Relaxed structures from a DFT study of Ni at the Σ5 (310)[001] symmetric tilt grain boundary in bcc Mo

They can include metastable forms and reference structures, such as a clean host or a free molecule. Learned potentials proposed many of the starting structures, and made any amorphous part.

A periodic cell (Mo130Ni), relaxed in r2SCAN with the first 15 atoms held:
131
Lattice="7.8769 4.9818 0 -7.8769 4.9818 0 0 0 26.3914" pbc="T T T"
Mo -4.726 4.444 0
Mo -1.575 4.444 0
Mo 1.575 4.444 0
Mo 4.726 4.444 0
Mo 0 9.426 0
Mo -1.998 1.502 1.194
Mo 1.153 1.502 1.194
Mo -3.573 6.484 1.194
Mo -0.422 6.484 1.194
Mo 2.728 6.484 1.194
Mo -1.153 1.502 25.198
Mo 1.998 1.502 25.198
Mo -2.728 6.484 25.198
Mo 0.422 6.484 25.198
Mo 3.573 6.484 25.198
Mo -3.457 3.498 2.104
Mo -0.306 3.499 2.101
Mo 2.844 3.498 2.102
Mo -1.882 8.48 2.102
Mo 1.27 8.48 2.1
Mo -0.322 0.489 3.097
Mo -5.048 5.469 3.095
Mo -1.897 5.468 3.1
Mo 1.253 5.47 3.1
Mo 4.404 5.47 3.098
Mo -1.881 2.499 4.101
Mo 1.27 2.5 4.1
Mo -3.456 7.481 4.098
Mo -0.305 7.482 4.101
Mo 2.845 7.483 4.102
Mo -6.601 4.482 5.075
Mo -3.448 4.485 5.084
Mo -0.299 4.487 5.082
Mo 2.851 4.487 5.081
Mo 6.002 4.486 5.082
Mo -0.294 1.497 6.069
Mo -5.019 6.473 6.061
Mo -1.868 6.478 6.07
Mo 1.279 6.479 6.075
Mo 4.43 6.48 6.067
Mo -5.019 3.496 7.079
Mo -1.867 3.498 7.076
Mo 1.283 3.498 7.074
Mo 4.44 3.496 7.061
Mo -0.288 8.475 7.078
Mo -6.581 5.478 8.043
Mo -3.429 5.489 8.071
Mo -0.282 5.486 8.079
Mo 2.865 5.497 8.068
Mo 6.024 5.494 8.066
Mo -3.431 2.5 9.048
Mo 2.878 2.486 9.008
Mo -1.841 7.467 9.044
Mo -0.277 2.495 9.051
Mo 1.298 7.473 9.063
Mo 1.295 4.503 10.049
Mo 4.49 4.532 9.989
Mo -5.005 4.494 10.06
Mo -1.859 4.497 10.062
Mo -0.272 9.475 10.053
Mo 1.314 1.468 10.951
Mo -1.834 1.502 11.072
Mo -3.396 6.452 11.053
Mo -0.266 6.459 11.087
Mo 2.861 6.486 11.083
Mo 3.025 3.572 11.78
Mo -3.514 3.466 11.985
Mo -0.382 3.485 11.993
Mo -1.906 8.465 11.967
Mo 1.196 8.47 11.993
Mo -0.03 0.506 13.214
Ni 1.577 2.452 13.195
Mo 1.576 5.374 13.194
Mo -4.694 5.487 13.177
Mo -1.596 5.525 13.205
Mo 4.749 5.526 13.186
Mo -2.82 3.481 14.427
Mo 3.533 3.487 14.401
Mo -1.211 8.448 14.407
Mo 1.955 8.468 14.401
Mo 0.128 3.571 14.614
Mo -1.329 1.472 15.338
Mo -2.892 6.485 15.321
Mo 0.289 6.488 15.309
Mo 3.417 6.461 15.306
Mo 1.837 1.469 15.441
Mo -4.456 4.497 16.34
Mo 1.853 4.507 16.343
Mo 5.006 4.5 16.33
Mo 0.277 9.48 16.332
Mo -1.341 4.536 16.403
Mo -2.884 2.488 17.348
Mo 3.429 2.499 17.342
Mo -1.295 7.484 17.343
Mo 1.853 7.476 17.33
Mo 0.274 2.488 17.383
Mo -2.874 5.496 18.328
Mo 0.285 5.5 18.326
Mo 3.433 5.489 18.315
Mo 6.58 5.491 18.323
Mo -6.021 5.481 18.351
Mo -4.441 3.495 19.315
Mo -1.291 3.498 19.331
Mo 1.865 3.5 19.318
Mo 5.015 3.501 19.316
Mo 0.29 8.48 19.313
Mo 0.29 1.494 20.331
Mo -4.435 6.481 20.323
Mo -1.282 6.482 20.324
Mo 1.869 6.481 20.317
Mo 5.015 6.48 20.322
Mo -6 4.484 21.317
Mo -2.85 4.488 21.311
Mo 0.302 4.488 21.311
Mo 3.451 4.488 21.31
Mo 6.601 4.487 21.309
Mo -1.27 2.5 22.295
Mo 1.881 2.502 22.293
Mo -2.844 7.482 22.292
Mo 0.307 7.484 22.291
Mo 3.456 7.483 22.292
Mo 0.322 0.488 23.296
Mo -4.405 5.472 23.295
Mo -1.254 5.471 23.293
Mo 1.896 5.472 23.292
Mo 5.047 5.47 23.292
Mo -2.845 3.498 24.292
Mo 0.306 3.499 24.293
Mo 3.456 3.499 24.293
Mo -1.27 8.481 24.29
Mo 1.881 8.48 24.295

A periodic cell (Mo129Ni), relaxed in r2SCAN with the first 15 atoms held:
130
Lattice="7.8769 4.9818 0 -7.8769 4.9818 0 0 0 26.3914" pbc="T T T"
Mo -4.726 4.444 0
Mo -1.575 4.444 0
Mo 1.575 4.444 0
Mo 4.726 4.444 0
Mo 0 9.426 0
Mo -1.998 1.502 1.194
Mo 1.153 1.502 1.194
Mo -3.573 6.484 1.194
Mo -0.422 6.484 1.194
Mo 2.728 6.484 1.194
Mo -1.153 1.502 25.198
Mo 1.998 1.502 25.198
Mo -2.728 6.484 25.198
Mo 0.422 6.484 25.198
Mo 3.573 6.484 25.198
Mo -3.465 3.5 2.119
Mo -0.314 3.5 2.118
Mo 2.837 3.5 2.121
Mo -1.89 8.481 2.118
Mo 1.26 8.482 2.118
Mo -0.329 0.489 3.117
Mo -5.055 5.471 3.115
Mo -1.905 5.473 3.12
Mo 1.246 5.47 3.114
Mo 4.397 5.471 3.117
Mo -1.892 2.499 4.122
Mo 1.259 2.499 4.123
Mo -3.469 7.479 4.125
Mo -0.317 7.478 4.122
Mo 2.835 7.481 4.124
Mo -6.614 4.484 5.11
Mo -3.464 4.485 5.113
Mo -0.315 4.483 5.109
Mo 2.837 4.482 5.112
Mo 5.988 4.482 5.109
Mo -0.313 1.492 6.104
Mo -5.035 6.471 6.104
Mo -1.887 6.476 6.119
Mo 1.264 6.471 6.1
Mo 4.415 6.472 6.104
Mo -5.034 3.489 7.114
Mo -1.887 3.489 7.112
Mo 1.268 3.488 7.112
Mo 4.418 3.49 7.117
Mo -0.312 8.469 7.103
Mo -6.596 5.484 8.103
Mo -3.454 5.49 8.123
Mo -0.305 5.48 8.104
Mo 2.845 5.48 8.103
Mo 5.997 5.479 8.113
Mo -3.454 2.481 9.091
Mo -0.306 2.486 9.092
Mo 2.858 2.483 9.1
Mo -1.876 7.481 9.136
Mo 1.271 7.46 9.085
Mo -5.032 4.49 10.104
Mo -1.896 4.483 10.104
Mo 1.275 4.479 10.089
Mo 4.416 4.491 10.113
Mo -0.278 9.491 10.052
Mo -1.863 1.43 11.117
Mo 1.292 1.48 11.099
Mo -0.284 6.444 11.083
Mo 2.856 6.456 11.09
Mo -3.389 6.507 11.159
Ni -1.753 8.519 11.843
Mo -3.558 3.451 12.004
Mo -0.396 3.475 11.996
Mo 2.773 3.478 11.998
Mo 1.134 8.457 11.994
Mo -0.017 0.532 13.193
Mo 4.739 5.437 13.225
Mo -4.727 5.511 13.184
Mo -1.588 5.532 13.157
Mo 1.56 5.512 13.191
Mo -1.261 8.43 14.298
Mo -2.75 3.475 14.389
Mo 0.388 3.473 14.385
Mo 3.519 3.461 14.398
Mo 1.982 8.448 14.374
Mo -1.293 1.466 15.287
Mo 1.861 1.467 15.3
Mo -2.866 6.454 15.304
Mo 0.272 6.477 15.266
Mo 3.448 6.451 15.269
Mo -4.423 4.482 16.293
Mo -1.264 4.486 16.296
Mo 1.881 4.492 16.297
Mo 5.043 4.472 16.294
Mo 0.289 9.453 16.258
Mo -2.848 2.47 17.297
Mo 0.302 2.467 17.3
Mo 3.452 2.472 17.309
Mo -1.272 7.46 17.288
Mo 1.873 7.46 17.296
Mo -5.995 5.473 18.287
Mo -2.841 5.471 18.289
Mo 0.307 5.476 18.283
Mo 3.459 5.474 18.278
Mo 6.609 5.471 18.278
Mo -4.415 3.483 19.277
Mo -1.266 3.482 19.278
Mo 1.884 3.486 19.281
Mo 5.038 3.481 19.281
Mo 0.311 8.468 19.269
Mo 0.312 1.485 20.288
Mo -4.415 6.466 20.289
Mo -1.263 6.468 20.285
Mo 1.887 6.467 20.287
Mo 5.038 6.467 20.287
Mo -5.985 4.477 21.282
Mo -2.833 4.477 21.283
Mo 0.318 4.478 21.282
Mo 3.467 4.478 21.281
Mo 6.618 4.478 21.281
Mo -1.256 2.493 22.269
Mo 1.895 2.494 22.268
Mo -2.831 7.476 22.269
Mo 0.32 7.476 22.266
Mo 3.47 7.476 22.268
Mo 0.329 0.486 23.275
Mo -4.396 5.468 23.277
Mo -1.246 5.469 23.275
Mo 1.905 5.468 23.275
Mo 5.055 5.468 23.276
Mo -2.836 3.498 24.276
Mo 0.314 3.498 24.276
Mo 3.465 3.499 24.275
Mo -1.261 8.48 24.276
Mo 1.889 8.479 24.275

A periodic cell (Mo129Ni), relaxed in r2SCAN with the first 15 atoms held:
130
Lattice="7.8769 4.9818 0 -7.8769 4.9818 0 0 0 26.3914" pbc="T T T"
Mo -4.726 4.444 0
Mo -1.575 4.444 0
Mo 1.575 4.444 0
Mo 4.726 4.444 0
Mo 0 9.426 0
Mo -1.998 1.502 1.194
Mo 1.153 1.502 1.194
Mo -3.573 6.484 1.194
Mo -0.422 6.484 1.194
Mo 2.728 6.484 1.194
Mo -1.153 1.502 25.198
Mo 1.998 1.502 25.198
Mo -2.728 6.484 25.198
Mo 0.422 6.484 25.198
Mo 3.573 6.484 25.198
Mo -3.474 3.493 2.118
Mo -0.323 3.492 2.117
Mo 2.829 3.493 2.116
Mo -1.898 8.475 2.116
Mo 1.253 8.475 2.115
Mo -0.339 0.479 3.114
Mo -5.066 5.46 3.116
Mo -1.915 5.46 3.114
Mo 1.237 5.461 3.114
Mo 4.387 5.46 3.115
Mo -1.906 2.484 4.121
Mo 1.246 2.485 4.122
Mo -3.482 7.465 4.122
Mo -0.331 7.465 4.124
Mo 2.821 7.465 4.121
Mo -6.632 4.465 5.105
Mo -3.481 4.468 5.117
Mo -0.33 4.465 5.106
Mo 2.821 4.464 5.11
Mo 5.97 4.465 5.108
Mo -0.332 1.469 6.102
Mo -5.057 6.452 6.102
Mo -1.91 6.452 6.099
Mo 1.24 6.452 6.1
Mo 4.393 6.452 6.101
Mo -5.06 3.467 7.108
Mo -1.909 3.468 7.105
Mo 1.24 3.469 7.105
Mo 4.394 3.465 7.111
Mo -0.329 8.449 7.105
Mo -6.633 5.451 8.099
Mo -3.481 5.466 8.135
Mo -0.329 5.451 8.104
Mo 2.823 5.456 8.111
Mo 5.967 5.461 8.104
Mo -3.479 2.446 9.092
Mo -0.323 2.446 9.084
Mo 2.821 2.456 9.096
Mo 1.239 7.428 9.082
Mo -1.891 7.456 9.07
Mo -5.086 4.438 10.08
Mo -1.909 4.446 10.075
Mo 4.374 4.43 10.099
Mo 1.241 4.465 10.095
Mo -0.357 9.439 10.098
Ni -3.428 6.333 10.956
Mo -1.876 1.445 11.096
Mo 1.313 1.441 11.07
Mo -0.375 6.435 11.078
Mo 2.832 6.449 11.11
Mo 2.714 3.42 12.027
Mo -3.562 3.542 11.974
Mo -0.41 3.461 11.986
Mo -2.087 8.378 12.037
Mo 1.132 8.438 12.002
Mo -0.001 0.543 13.171
Mo -1.551 5.496 13.217
Mo 1.573 5.512 13.202
Mo 4.732 5.499 13.172
Mo -4.686 5.622 13.202
Mo -2.732 3.47 14.38
Mo 0.419 3.479 14.39
Mo 3.565 3.511 14.397
Mo -1.152 8.471 14.363
Mo 2.019 8.511 14.355
Mo -1.247 1.489 15.303
Mo 1.908 1.493 15.292
Mo -2.827 6.481 15.279
Mo 0.324 6.474 15.295
Mo 3.471 6.481 15.293
Mo -4.38 4.506 16.289
Mo -1.238 4.5 16.299
Mo 1.911 4.507 16.308
Mo 5.072 4.505 16.302
Mo 0.348 9.485 16.289
Mo -2.817 2.492 17.305
Mo 0.333 2.493 17.309
Mo 3.487 2.495 17.301
Mo -1.238 7.474 17.3
Mo 1.911 7.479 17.295
Mo -5.965 5.491 18.286
Mo -2.814 5.49 18.286
Mo 0.336 5.49 18.29
Mo 3.486 5.491 18.29
Mo 6.638 5.488 18.291
Mo -4.392 3.499 19.28
Mo -1.241 3.496 19.282
Mo 1.91 3.497 19.286
Mo 5.063 3.497 19.282
Mo 0.335 8.479 19.28
Mo 0.333 1.495 20.292
Mo -4.393 6.479 20.291
Mo -1.242 6.478 20.291
Mo 1.909 6.48 20.289
Mo 5.06 6.478 20.292
Mo -5.967 4.486 21.285
Mo -2.817 4.487 21.285
Mo 0.334 4.487 21.286
Mo 3.486 4.488 21.285
Mo 6.637 4.486 21.285
Mo -1.242 2.502 22.271
Mo 1.909 2.5 22.272
Mo -2.818 7.483 22.271
Mo 0.333 7.483 22.27
Mo 3.484 7.484 22.271
Mo 0.339 0.491 23.277
Mo -4.387 5.473 23.277
Mo -1.237 5.473 23.278
Mo 1.913 5.473 23.276
Mo 5.064 5.473 23.277
Mo -2.831 3.5 24.278
Mo 0.319 3.5 24.278
Mo 3.47 3.5 24.276
Mo -1.256 8.482 24.276
Mo 1.895 8.482 24.277

A periodic cell (Mo129Ni), relaxed in r2SCAN with the first 15 atoms held:
130
Lattice="7.8769 4.9818 0 -7.8769 4.9818 0 0 0 26.3914" pbc="T T T"
Mo -4.726 4.444 0
Mo -1.575 4.444 0
Mo 1.575 4.444 0
Mo 4.726 4.444 0
Mo 0 9.426 0
Mo -1.998 1.502 1.194
Mo 1.153 1.502 1.194
Mo -3.573 6.484 1.194
Mo -0.422 6.484 1.194
Mo 2.728 6.484 1.194
Mo -1.153 1.502 25.198
Mo 1.998 1.502 25.198
Mo -2.728 6.484 25.198
Mo 0.422 6.484 25.198
Mo 3.573 6.484 25.198
Mo -3.477 3.493 2.116
Mo -0.326 3.493 2.119
Mo 2.824 3.493 2.119
Mo -1.902 8.475 2.116
Mo 1.249 8.476 2.118
Mo -0.347 0.478 3.116
Mo -5.073 5.461 3.115
Mo -1.923 5.46 3.115
Mo 1.229 5.461 3.116
Mo 4.38 5.46 3.114
Mo -1.919 2.483 4.123
Mo 1.232 2.483 4.124
Mo -3.494 7.465 4.125
Mo -0.343 7.465 4.124
Mo 2.807 7.465 4.124
Mo -6.647 4.466 5.11
Mo -3.495 4.465 5.108
Mo -0.344 4.464 5.11
Mo 2.805 4.465 5.11
Mo 5.956 4.465 5.107
Mo -0.351 1.47 6.108
Mo 4.377 6.45 6.102
Mo -5.078 6.454 6.106
Mo -1.926 6.45 6.102
Mo 1.226 6.452 6.103
Mo -5.082 3.464 7.111
Mo -1.93 3.464 7.115
Mo 1.219 3.466 7.112
Mo 4.373 3.465 7.118
Mo -0.354 8.445 7.114
Mo -3.506 5.45 8.102
Mo 2.794 5.447 8.109
Mo 5.948 5.449 8.106
Mo -6.656 5.453 8.111
Mo -0.356 5.453 8.108
Mo -3.508 2.446 9.083
Mo -0.352 2.456 9.107
Mo 2.798 2.454 9.101
Mo -1.925 7.429 9.098
Mo 1.219 7.436 9.087
Mo -1.959 4.45 10.097
Mo -5.101 4.459 10.096
Mo 1.193 4.466 10.109
Mo 4.364 4.452 10.107
Mo -0.368 9.432 10.103
Mo -1.904 1.443 11.093
Mo 1.231 1.459 11.091
Mo -3.493 6.404 11.09
Mo -0.367 6.401 11.112
Mo 2.811 6.423 11.082
Mo -3.641 3.396 12.03
Mo 2.694 3.461 12.017
Mo -2.022 8.383 12.035
Mo 1.102 8.407 12.022
Mo -0.552 3.502 12.072
Mo 0.007 0.53 13.182
Mo -4.742 5.489 13.187
Mo 1.572 5.506 13.188
Mo 4.738 5.503 13.201
Ni -1.2 5.737 13.438
Mo -2.619 3.599 14.295
Mo 0.451 3.481 14.373
Mo 3.599 3.469 14.386
Mo -1.131 8.464 14.399
Mo 2.021 8.476 14.398
Mo -1.243 1.524 15.277
Mo 1.915 1.495 15.3
Mo -2.797 6.481 15.275
Mo 0.377 6.49 15.338
Mo 3.507 6.491 15.281
Mo -4.348 4.525 16.282
Mo -1.201 4.523 16.286
Mo 1.946 4.517 16.304
Mo 5.086 4.517 16.297
Mo 0.36 9.502 16.299
Mo -2.793 2.518 17.272
Mo 0.354 2.505 17.304
Mo 3.502 2.509 17.307
Mo -1.228 7.485 17.301
Mo 1.939 7.495 17.312
Mo -5.943 5.5 18.285
Mo -2.795 5.503 18.284
Mo 0.357 5.5 18.297
Mo 3.509 5.506 18.286
Mo 6.655 5.502 18.284
Mo -4.373 3.509 19.278
Mo -1.225 3.509 19.274
Mo 1.929 3.507 19.282
Mo 5.078 3.507 19.282
Mo 0.351 8.491 19.281
Mo 0.347 1.506 20.291
Mo -4.378 6.488 20.29
Mo -1.229 6.488 20.291
Mo 1.924 6.489 20.293
Mo 5.074 6.49 20.282
Mo -5.955 4.496 21.283
Mo -2.805 4.493 21.282
Mo 0.345 4.493 21.287
Mo 3.497 4.496 21.283
Mo 6.647 4.496 21.285
Mo -1.233 2.508 22.269
Mo 1.918 2.507 22.269
Mo -2.808 7.489 22.271
Mo 0.343 7.49 22.269
Mo 3.495 7.489 22.269
Mo 0.344 0.496 23.277
Mo -4.382 5.478 23.275
Mo -1.231 5.477 23.277
Mo 1.921 5.477 23.277
Mo 5.071 5.478 23.274
Mo -2.827 3.503 24.275
Mo 0.323 3.503 24.277
Mo 3.474 3.503 24.275
Mo -1.251 8.485 24.276
Mo 1.9 8.485 24.274

A periodic cell (Mo130Ni), relaxed in r2SCAN with the first 15 atoms held:
131
Lattice="7.8769 4.9818 0 -7.8769 4.9818 0 0 0 26.3914" pbc="T T T"
Mo -4.726 4.444 0
Mo -1.575 4.444 0
Mo 1.575 4.444 0
Mo 4.726 4.444 0
Mo 0 9.426 0
Mo -1.998 1.502 1.194
Mo 1.153 1.502 1.194
Mo -3.573 6.484 1.194
Mo -0.422 6.484 1.194
Mo 2.728 6.484 1.194
Mo -1.153 1.502 25.198
Mo 1.998 1.502 25.198
Mo -2.728 6.484 25.198
Mo 0.422 6.484 25.198
Mo 3.573 6.484 25.198
Mo -3.492 3.486 2.105
Mo -0.341 3.486 2.102
Mo 2.81 3.486 2.103
Mo -1.916 8.468 2.105
Mo 1.235 8.468 2.101
Mo -0.371 0.469 3.097
Mo 4.356 5.45 3.099
Mo -5.097 5.451 3.095
Mo -1.946 5.45 3.096
Mo 1.205 5.451 3.1
Mo -1.955 2.471 4.104
Mo 1.196 2.471 4.103
Mo -3.529 7.454 4.104
Mo -0.38 7.454 4.106
Mo 2.772 7.452 4.104
Mo -6.694 4.448 5.075
Mo -0.392 4.45 5.078
Mo -3.543 4.45 5.082
Mo 2.761 4.452 5.082
Mo 5.909 4.453 5.086
Mo -0.406 1.452 6.072
Mo -5.13 6.434 6.07
Mo -1.98 6.435 6.066
Mo 1.172 6.435 6.076
Mo 4.321 6.434 6.08
Mo -5.147 3.445 7.079
Mo -2.001 3.446 7.08
Mo 4.308 3.446 7.084
Mo 1.154 3.452 7.074
Mo -0.42 8.426 7.084
Mo -6.738 5.422 8.043
Mo -0.424 5.422 8.049
Mo -3.585 5.423 8.061
Mo 2.732 5.43 8.073
Mo 5.871 5.431 8.075
Mo -0.465 2.449 9.031
Mo 2.707 2.437 9.034
Mo -2.012 7.424 9.032
Mo -3.598 2.431 9.07
Mo 1.139 7.414 9.051
Mo -5.224 4.398 10.052
Mo -2.046 4.424 10.066
Mo 1.157 4.437 10.057
Mo 4.288 4.415 10.091
Mo -0.464 9.396 10.082
Mo 1.037 1.5 10.895
Mo -3.622 6.344 10.994
Mo -0.423 6.352 10.96
Mo -2.016 1.435 11.055
Mo 2.748 6.39 11.051
Mo -0.509 3.483 11.998
Mo 2.656 3.333 12.058
Mo -3.778 3.478 12.07
Mo 0.92 8.186 12.113
Mo -2.148 8.332 12.053
Ni -5.656 5.329 12.526
Mo -0.192 0.536 13.112
Mo 1.688 5.504 13.239
Mo 4.704 5.523 13.17
Mo -1.164 5.681 13.318
Mo -3.704 5.945 13.564
Mo -2.582 3.522 14.379
Mo 0.528 3.459 14.377
Mo -1.113 8.53 14.418
Mo 2.148 8.565 14.385
Mo 3.631 3.56 14.456
Mo -1.152 1.517 15.323
Mo 2.058 1.506 15.255
Mo 3.584 6.542 15.326
Mo 0.481 6.55 15.357
Mo -2.589 6.573 15.586
Mo -4.245 4.541 16.331
Mo 2.01 4.54 16.337
Mo 0.467 9.535 16.299
Mo -1.089 4.505 16.352
Mo 5.164 4.566 16.372
Mo -2.709 2.537 17.338
Mo 0.443 2.52 17.329
Mo 2.027 7.52 17.334
Mo 3.565 2.543 17.377
Mo -1.099 7.536 17.387
Mo -5.87 5.528 18.309
Mo 0.442 5.52 18.331
Mo 3.579 5.531 18.324
Mo 6.735 5.525 18.319
Mo -2.715 5.507 18.375
Mo -4.303 3.528 19.313
Mo -1.153 3.52 19.319
Mo 1.989 3.524 19.316
Mo 5.143 3.53 19.333
Mo 0.432 8.516 19.316
Mo 0.405 1.522 20.318
Mo -4.326 6.503 20.327
Mo -1.169 6.503 20.332
Mo 1.979 6.502 20.322
Mo 5.13 6.506 20.319
Mo -5.908 4.508 21.307
Mo -2.758 4.501 21.322
Mo 0.394 4.505 21.31
Mo 3.542 4.509 21.31
Mo 6.694 4.509 21.311
Mo -1.195 2.516 22.291
Mo 1.954 2.516 22.291
Mo -2.771 7.497 22.294
Mo 0.382 7.501 22.291
Mo 3.532 7.5 22.289
Mo 0.37 0.501 23.291
Mo -4.357 5.483 23.294
Mo -1.205 5.482 23.297
Mo 1.945 5.482 23.293
Mo 5.096 5.483 23.29
Mo -2.814 3.501 24.294
Mo 0.338 3.502 24.291
Mo 3.489 3.505 24.289
Mo -1.236 8.486 24.289
Mo 1.913 8.486 24.288

A periodic cell (Mo129Ni), relaxed in r2SCAN with the first 15 atoms held:
130
Lattice="7.8769 4.9818 0 -7.8769 4.9818 0 0 0 26.3914" pbc="T T T"
Mo -4.726 4.444 0
Mo -1.575 4.444 0
Mo 1.575 4.444 0
Mo 4.726 4.444 0
Mo 0 9.426 0
Mo -1.998 1.502 1.194
Mo 1.153 1.502 1.194
Mo -3.573 6.484 1.194
Mo -0.422 6.484 1.194
Mo 2.728 6.484 1.194
Mo -1.153 1.502 25.198
Mo 1.998 1.502 25.198
Mo -2.728 6.484 25.198
Mo 0.422 6.484 25.198
Mo 3.573 6.484 25.198
Mo -3.471 3.499 2.116
Mo -0.32 3.496 2.115
Mo 2.83 3.498 2.117
Mo -1.896 8.478 2.116
Mo 1.255 8.478 2.118
Mo -0.338 0.484 3.115
Mo -5.065 5.466 3.116
Mo -1.913 5.467 3.113
Mo 1.235 5.465 3.115
Mo 4.388 5.468 3.113
Mo -1.905 2.493 4.122
Mo 1.243 2.491 4.123
Mo -3.482 7.474 4.121
Mo -0.332 7.478 4.134
Mo 2.818 7.474 4.121
Mo -6.634 4.476 5.108
Mo -3.484 4.476 5.107
Mo -0.331 4.476 5.106
Mo 2.82 4.477 5.108
Mo 5.973 4.476 5.102
Mo -0.335 1.482 6.102
Mo -5.055 6.469 6.095
Mo -1.908 6.466 6.098
Mo 1.241 6.469 6.104
Mo 4.386 6.47 6.093
Mo -5.06 3.482 7.109
Mo -1.904 3.488 7.108
Mo 1.243 3.483 7.108
Mo 4.395 3.483 7.106
Mo -0.335 8.476 7.149
Mo -6.628 5.476 8.103
Mo -3.485 5.468 8.097
Mo -0.331 5.459 8.102
Mo 2.823 5.469 8.097
Mo 5.954 5.489 8.071
Mo -0.326 2.421 9.105
Mo -3.473 2.475 9.081
Mo 2.819 2.471 9.083
Mo -1.919 7.439 9.07
Mo 1.252 7.458 9.087
Ni -0.411 9.444 9.951
Mo -5.104 4.49 10.081
Mo -1.92 4.484 10.091
Mo 1.253 4.482 10.089
Mo 4.443 4.492 10.074
Mo -0.316 6.489 11.048
Mo -1.868 1.475 11.095
Mo 1.268 1.464 11.106
Mo -3.457 6.47 11.084
Mo 2.841 6.47 11.08
Mo -3.579 3.479 11.995
Mo -0.41 3.484 11.995
Mo 2.761 3.494 11.986
Mo -1.958 8.473 11.984
Mo 1.138 8.458 11.979
Mo 0.018 0.532 13.192
Mo -4.726 5.537 13.184
Mo -1.572 5.538 13.183
Mo 1.58 5.52 13.178
Mo 4.748 5.498 13.18
Mo 1.992 8.455 14.347
Mo -2.73 3.483 14.373
Mo 0.424 3.479 14.382
Mo 3.568 3.463 14.384
Mo -1.161 8.446 14.376
Mo -1.256 1.476 15.289
Mo 1.892 1.474 15.304
Mo -2.832 6.46 15.304
Mo 0.32 6.462 15.299
Mo 3.471 6.461 15.291
Mo -4.392 4.49 16.295
Mo -1.238 4.491 16.293
Mo 1.912 4.493 16.297
Mo 5.061 4.493 16.297
Mo 0.337 9.473 16.299
Mo -2.821 2.483 17.299
Mo 0.328 2.482 17.303
Mo 3.479 2.483 17.306
Mo -1.246 7.464 17.302
Mo 1.906 7.466 17.296
Mo -5.974 5.479 18.29
Mo -2.822 5.479 18.289
Mo 0.33 5.479 18.289
Mo 3.481 5.48 18.287
Mo 6.63 5.48 18.286
Mo -4.397 3.488 19.281
Mo -1.246 3.49 19.281
Mo 1.904 3.49 19.282
Mo 5.055 3.489 19.282
Mo 0.33 8.47 19.282
Mo 0.33 1.49 20.292
Mo -4.396 6.471 20.292
Mo -1.245 6.472 20.291
Mo 1.905 6.473 20.29
Mo 5.055 6.472 20.291
Mo -5.97 4.481 21.285
Mo -2.82 4.481 21.285
Mo 0.331 4.481 21.285
Mo 3.482 4.482 21.285
Mo 6.633 4.482 21.285
Mo -1.246 2.497 22.27
Mo 1.905 2.497 22.271
Mo -2.821 7.479 22.271
Mo 0.33 7.478 22.27
Mo 3.481 7.478 22.27
Mo 0.336 0.488 23.278
Mo -4.39 5.47 23.278
Mo -1.239 5.47 23.277
Mo 1.912 5.47 23.277
Mo 5.063 5.47 23.278
Mo -2.832 3.499 24.276
Mo 0.319 3.499 24.276
Mo 3.469 3.499 24.277
Mo -1.257 8.481 24.277
Mo 1.894 8.48 24.277
